Relaxed structures: P4/nmm HfSiS(001) on I41/amd Sn(100)

11 cells of HfSiS(001) on 7 of Sn(100), with [130] along [013]; the film is strained by +0.7% and −4.9% in the plane and +2.2% along its normal. The learned potential PET-MAD placed the film on the substrate, for up to three pairs of terminations. DFT then relaxed up to 6 Å on each side of the interface, with the rest of the substrate held and the rest of the film rigid, and the same atoms of each slab alone.

The interface (44 Hf, 44 S, 44 Si and 56 Sn atoms), relaxed in r2SCAN+rVV10:
188
Lattice="-9.5558 5.8365 0 -3.1853 -11.6729 0 0 0 40.32" pbc="T T F"
Sn -6.809 -8.751 7.183
Sn -3.623 -8.751 7.183
Sn -9.995 -5.833 7.222
Sn -6.81 -5.833 7.222
Sn -3.624 -5.833 7.222
Sn -9.994 -2.914 7.183
Sn -6.809 -2.914 7.183
Sn -3.623 -2.914 7.183
Sn -9.995 0.004 7.222
Sn -6.81 0.004 7.222
Sn -3.624 0.004 7.222
Sn -0.439 0.004 7.222
Sn -9.994 2.922 7.183
Sn -6.809 2.922 7.183
Sn -4.948 -8.756 9.922
Sn -11.792 -5.838 9.941
Sn -8.607 -5.838 9.941
Sn -5.422 -5.838 9.941
Sn -2.237 -5.838 9.941
Sn -11.319 -2.92 9.922
Sn -8.133 -2.92 9.922
Sn -4.948 -2.92 9.922
Sn -1.763 -2.92 9.922
Sn -8.607 -0.001 9.941
Sn -5.422 -0.001 9.941
Sn -2.237 -0.002 9.941
Sn -8.133 2.917 9.922
Sn -4.948 2.917 9.922
Sn -3.86 -8.755 12.813
Sn -6.978 -8.746 12.829
Sn -3.371 -5.851 12.829
Sn -9.79 -5.841 12.838
Sn -10.162 -2.92 12.816
Sn -7.001 -2.916 12.805
Sn -3.819 -2.924 12.839
Sn -9.767 0.007 12.848
Sn -6.591 -0.003 12.815
Sn -3.434 0.004 12.827
Sn -0.159 -0.001 12.831
Sn -10.221 2.935 12.825
Sn -6.993 2.921 12.838
Sn -6.578 -5.837 12.862
Sn -5.078 -5.825 15.497
Sn -11.468 -2.929 15.515
Sn -2.009 0.013 15.48
Sn -8.453 2.911 15.481
Sn -8.603 -5.869 15.601
Sn -1.991 -5.854 15.613
Sn -8.232 -2.971 15.564
Sn -5.112 -2.892 15.595
Sn -1.983 -2.896 15.637
Sn -8.393 -0.014 15.592
Sn -5.308 0.055 15.562
Sn -4.892 2.943 15.618
Sn -5.097 -8.746 15.698
Sn -11.586 -5.847 15.72
S -4.7 -8.923 18.647
S -11.933 -5.751 18.648
S -2.09 -6.797 18.677
S -7.004 -6.269 18.654
S -4.403 -4.148 18.685
S -9.328 -3.619 18.673
S -1.801 -2.042 18.674
S -6.724 -1.502 18.688
S -4.117 0.616 18.667
S -9.041 1.142 18.68
S -6.441 3.267 18.652
Hf -7.167 -8.661 19.69
Hf -4.554 -6.532 19.709
Hf -9.464 -6.014 19.691
Hf -1.945 -4.42 19.72
Hf -6.867 -3.888 19.714
Hf -11.782 -3.354 19.698
Hf -4.265 -1.766 19.717
Hf -9.182 -1.238 19.719
Hf -1.666 0.353 19.698
Hf -6.579 0.884 19.711
Hf -8.89 3.528 19.706
Si -3.538 -10.256 21.845
Si -3.395 -7.87 21.824
Si -5.856 -7.604 21.849
Si -8.315 -7.338 21.826
Si -5.711 -5.216 21.832
Si -10.632 -4.687 21.823
Si -3.103 -3.093 21.834
Si -8.026 -2.564 21.835
Si -0.495 -0.97 21.823
Si -5.419 -0.439 21.834
Si -10.342 0.09 21.835
Si -2.814 1.684 21.823
Si -7.734 2.213 21.831
Si -7.59 4.601 21.849
Si -3.25 -5.481 21.857
Si -8.172 -4.952 21.853
Si -5.565 -2.828 21.859
Si -10.489 -2.299 21.855
Si -2.957 -0.704 21.854
Si -7.88 -0.175 21.859
Si -5.274 1.949 21.852
Si -10.196 2.479 21.856
Hf -4.696 -8.93 24.005
Hf -2.09 -6.807 24.005
Hf -7.012 -6.277 24.005
Hf -11.935 -5.746 24.005
Hf -4.406 -4.154 24.005
Hf -9.329 -3.624 24.005
Hf -1.8 -2.032 24.005
Hf -6.723 -1.501 24.005
Hf -4.117 0.621 24.005
Hf -9.039 1.151 24.005
Hf -6.433 3.274 24.005
S -7.157 -8.664 24.938
S -4.551 -6.542 24.938
S -9.474 -6.011 24.938
S -1.945 -4.42 24.938
S -6.868 -3.889 24.938
S -11.79 -3.358 24.938
S -4.262 -1.767 24.938
S -9.184 -1.236 24.938
S -1.655 0.356 24.938
S -6.578 0.886 24.938
S -8.895 3.539 24.938
S -4.694 -8.93 26.928
S -2.088 -6.808 26.928
S -7.011 -6.277 26.928
S -11.934 -5.747 26.928
S -4.405 -4.155 26.928
S -9.328 -3.624 26.928
S -1.799 -2.032 26.928
S -6.721 -1.502 26.928
S -4.115 0.62 26.928
S -9.038 1.151 26.928
S -6.432 3.273 26.928
Hf -7.156 -8.665 27.861
Hf -4.55 -6.543 27.861
Hf -9.473 -6.012 27.861
Hf -1.944 -4.421 27.861
Hf -6.866 -3.89 27.861
Hf -11.789 -3.36 27.861
Hf -4.26 -1.768 27.861
Hf -9.183 -1.237 27.861
Hf -1.654 0.355 27.861
Hf -6.577 0.885 27.861
Hf -8.893 3.538 27.861
Si -3.537 -10.255 30.013
Si -3.392 -7.869 29.991
Si -5.854 -7.602 30.013
Si -8.315 -7.338 29.991
Si -3.248 -5.48 30.013
Si -5.709 -5.216 29.991
Si -8.17 -4.949 30.013
Si -10.632 -4.685 29.991
Si -3.103 -3.093 29.991
Si -5.564 -2.827 30.013
Si -8.026 -2.563 29.991
Si -10.487 -2.296 30.013
Si -0.497 -0.971 29.991
Si -2.958 -0.704 30.013
Si -5.419 -0.44 29.991
Si -7.881 -0.174 30.013
Si -10.342 0.09 29.991
Si -2.813 1.682 29.991
Si -5.274 1.949 30.013
Si -7.736 2.213 29.991
Si -10.197 2.479 30.013
Si -7.591 4.601 30.013
Hf -4.696 -8.929 32.133
Hf -2.089 -6.806 32.133
Hf -7.012 -6.276 32.133
Hf -11.935 -5.745 32.133
Hf -4.406 -4.153 32.133
Hf -9.329 -3.623 32.133
Hf -1.8 -2.031 32.133
Hf -6.723 -1.5 32.133
Hf -4.116 0.622 32.133
Hf -9.039 1.153 32.133
Hf -6.433 3.275 32.133
S -7.158 -8.664 33.147
S -4.552 -6.542 33.147
S -9.475 -6.011 33.147
S -1.946 -4.419 33.147
S -6.869 -3.889 33.147
S -11.791 -3.358 33.147
S -4.263 -1.766 33.147
S -9.185 -1.236 33.147
S -1.656 0.356 33.147
S -6.579 0.887 33.147
S -8.896 3.54 33.147

The strained slab of P4/nmm HfSiS(001) alone (44 Hf, 44 S and 44 Si atoms), relaxed in r2SCAN+rVV10:
132
Lattice="-9.5558 5.8365 0 -3.1853 -11.6729 0 0 0 28" pbc="T T F"
S -4.694 -8.93 6.732
S -2.087 -6.808 6.732
S -7.01 -6.277 6.732
S -11.933 -5.747 6.732
S -4.404 -4.155 6.732
S -9.327 -3.624 6.732
S -1.798 -2.033 6.732
S -6.721 -1.502 6.732
S -4.115 0.62 6.732
S -9.037 1.151 6.732
S -6.431 3.273 6.732
Hf -7.155 -8.665 7.765
Hf -4.549 -6.543 7.765
Hf -9.471 -6.012 7.765
Hf -1.943 -4.42 7.765
Hf -6.865 -3.89 7.765
Hf -11.788 -3.359 7.765
Hf -4.259 -1.767 7.765
Hf -9.182 -1.237 7.765
Hf -1.653 0.355 7.765
Hf -6.576 0.886 7.765
Hf -8.892 3.539 7.765
Si -3.535 -10.257 9.92
Si -3.39 -7.869 9.899
Si -5.852 -7.604 9.92
Si -8.313 -7.339 9.899
Si -3.246 -5.482 9.92
Si -5.707 -5.216 9.899
Si -8.168 -4.951 9.92
Si -10.63 -4.686 9.899
Si -3.101 -3.094 9.899
Si -5.562 -2.829 9.92
Si -8.024 -2.563 9.899
Si -10.485 -2.298 9.92
Si -0.495 -0.971 9.899
Si -2.956 -0.706 9.92
Si -5.417 -0.441 9.899
Si -7.879 -0.176 9.92
Si -10.34 0.09 9.899
Si -2.811 1.681 9.899
Si -5.273 1.947 9.92
Si -7.734 2.212 9.899
Si -10.195 2.477 9.92
Si -7.589 4.6 9.92
Hf -4.693 -8.931 12.072
Hf -2.087 -6.808 12.072
Hf -7.01 -6.278 12.072
Hf -11.932 -5.747 12.072
Hf -4.404 -4.155 12.072
Hf -9.326 -3.625 12.072
Hf -1.798 -2.033 12.072
Hf -6.72 -1.502 12.072
Hf -4.114 0.62 12.072
Hf -9.037 1.151 12.072
Hf -6.431 3.273 12.072
S -7.155 -8.665 13.004
S -4.549 -6.543 13.004
S -9.472 -6.012 13.004
S -1.943 -4.42 13.004
S -6.865 -3.89 13.004
S -11.788 -3.359 13.004
S -4.259 -1.768 13.004
S -9.182 -1.237 13.004
S -1.653 0.355 13.004
S -6.576 0.885 13.004
S -8.892 3.538 13.004
S -4.692 -8.931 14.994
S -2.086 -6.809 14.994
S -7.009 -6.278 14.994
S -11.931 -5.747 14.994
S -4.402 -4.156 14.994
S -9.325 -3.625 14.994
S -1.796 -2.033 14.994
S -6.719 -1.503 14.994
S -4.113 0.62 14.994
S -9.036 1.15 14.994
S -6.429 3.273 14.994
Hf -7.154 -8.666 15.927
Hf -4.548 -6.544 15.927
Hf -9.47 -6.013 15.927
Hf -1.941 -4.422 15.927
Hf -6.864 -3.891 15.927
Hf -11.787 -3.36 15.927
Hf -4.258 -1.769 15.927
Hf -9.181 -1.238 15.927
Hf -1.652 0.354 15.927
Hf -6.574 0.884 15.927
Hf -8.891 3.537 15.927
Si -3.535 -10.256 18.08
Si -3.39 -7.87 18.058
Si -5.851 -7.603 18.08
Si -8.313 -7.339 18.058
Si -3.245 -5.481 18.08
Si -5.707 -5.217 18.058
Si -8.168 -4.95 18.08
Si -10.629 -4.686 18.058
Si -3.1 -3.094 18.058
Si -5.562 -2.828 18.08
Si -8.023 -2.564 18.058
Si -10.484 -2.297 18.08
Si -0.494 -0.972 18.058
Si -2.955 -0.705 18.08
Si -5.417 -0.441 18.058
Si -7.878 -0.175 18.08
Si -10.34 0.089 18.058
Si -2.811 1.681 18.058
Si -5.272 1.948 18.08
Si -7.734 2.212 18.058
Si -10.195 2.478 18.08
Si -7.589 4.601 18.08
Hf -4.693 -8.929 20.2
Hf -2.087 -6.807 20.2
Hf -7.01 -6.276 20.2
Hf -11.932 -5.746 20.2
Hf -4.404 -4.154 20.2
Hf -9.326 -3.623 20.2
Hf -1.797 -2.032 20.2
Hf -6.72 -1.501 20.2
Hf -4.114 0.621 20.2
Hf -9.037 1.152 20.2
Hf -6.431 3.274 20.2
S -7.156 -8.665 21.214
S -4.55 -6.542 21.214
S -9.472 -6.012 21.214
S -1.944 -4.42 21.214
S -6.866 -3.889 21.214
S -11.789 -3.359 21.214
S -4.26 -1.767 21.214
S -9.183 -1.236 21.214
S -1.654 0.355 21.214
S -6.577 0.886 21.214
S -8.893 3.539 21.214
